Relaxed surfaces of Ti2AlRu (Pmma)

Miller indices refer to the conventional cell with roughly a = 4.3 Å, b = 3.1 Å, c = 8.7 Å. A slab's termination, or an adsorbate's site, needn't be the most stable one. Unless it was free, the lattice is the bulk crystal's, which may come from another functional.

A (001) slab (4 Al, 4 Ru and 8 Ti atoms), relaxed in PBEsol:
16
Lattice="3.15 0 0 0 4.3618 0 0 0 29.8017" pbc="T T F"
Al 0 3.271 7.237
Ti 1.575 1.09 7.48
Ru 0 1.09 9.493
Ti 1.575 3.271 9.573
Ti 1.575 1.09 11.544
Ru 0 3.271 11.739
Al 0 1.09 13.717
Ti 1.575 3.271 13.828
Ti 1.575 1.09 15.973
Al 0 3.271 16.084
Ru 0 1.09 18.062
Ti 1.575 3.271 18.258
Ti 1.575 1.09 20.229
Ru 0 3.271 20.308
Ti 1.575 3.271 22.321
Al 0 1.09 22.565

A (100) slab (6 Al, 6 Ru and 12 Ti atoms), relaxed in PBEsol:
24
Lattice="3.15 0 0 0 8.6232 0 0 0 25.6046" pbc="T T F"
Ti 1.575 1.331 6.992
Al 0 7.59 7.284
Ti 1.575 5.238 7.365
Ru 0 3.183 7.599
Al 0 1.08 9.251
Ti 1.575 3.288 9.589
Ru 0 5.458 9.562
Ti 1.575 7.511 9.561
Ti 1.575 1.085 11.588
Ru 0 3.19 11.742
Ti 1.575 5.296 11.723
Al 0 7.469 11.791
Al 0 1.154 13.813
Ti 1.575 3.327 13.881
Ru 0 5.433 13.863
Ti 1.575 7.538 14.016
Ti 1.575 1.112 16.043
Ru 0 3.165 16.042
Ti 1.575 5.335 16.016
Al 0 7.543 16.354
Ru 0 5.44 18.006
Ti 1.575 3.385 18.24
Al 0 1.033 18.321
Ti 1.575 7.292 18.612

A (101) slab (6 Al, 6 Ru and 12 Ti atoms), relaxed in PBEsol:
24
Lattice="3.15 0 0 0 9.6636 0 0 0 25.4858" pbc="T T F"
Al 0 0.574 7.417
Ti 1.575 5.043 7.63
Ti 1.575 8.057 8.076
Ru 0 3.366 8.578
Ru 0 6.311 9.298
Ti 1.575 1.538 9.378
Al 0 9.039 10.062
Ti 1.575 4.462 10.381
Ti 1.575 7.199 11.291
Al 0 2.526 11.385
Ti 1.575 0.413 12.116
Ru 0 5.338 12.334
Ru 0 8.264 13.152
Ti 1.575 3.525 13.37
Al 0 1.412 14.101
Ti 1.575 6.402 14.194
Ti 1.575 9.14 15.105
Al 0 4.562 15.423
Ti 1.575 2.4 16.108
Ru 0 7.291 16.187
Ru 0 0.571 16.908
Ti 1.575 5.544 17.41
Ti 1.575 8.558 17.855
Al 0 3.364 18.069

A (112) slab (10 Al, 10 Ru and 20 Ti atoms), relaxed in PBEsol:
40
Lattice="5.3803 0 0 -1.6919 10.0223 0 0 0 23.6011" pbc="T T F"
Al 1.281 0.531 7.097
Al 4.402 3.398 7.094
Ti 3.948 0.651 7.399
Ti 1.702 3.312 7.43
Ti 3.747 7.997 7.392
Ti 0.231 5.818 7.472
Ru 2.878 5.613 7.598
Ru 1.214 8.343 7.686
Ti 0.042 1.94 9.472
Al 2.743 1.963 9.52
Ru 0.958 4.388 9.61
Ti 3.7 4.466 9.606
Ti 1.935 6.813 9.625
Al 2.88 9.326 9.588
Ti 0.166 9.396 9.56
Ru -0.759 6.965 9.687
Ru 4.478 3.074 11.741
Ti 3.558 0.634 11.754
Al 0.866 0.676 11.776
Ti 1.823 3.203 11.791
Ti 0.021 5.518 11.81
Al 0.978 8.045 11.825
Ti 3.666 8.087 11.847
Ru 2.747 5.647 11.861
Ru 2.603 1.755 13.914
Ti -0.091 1.908 13.977
Ru 0.886 4.333 13.991
Ti 3.524 4.255 13.995
Ti -0.013 9.348 14.041
Al 2.653 9.417 14.013
Al -0.899 6.758 14.081
Ti 1.802 6.781 14.129
Ru 0.631 0.377 15.915
Ru 4.346 3.108 16.003
Ti 1.613 2.903 16.129
Ti 3.477 0.724 16.209
Ti 0.142 5.408 16.171
Ti 3.277 8.07 16.202
Al 2.823 5.323 16.507
Al 0.563 8.19 16.504
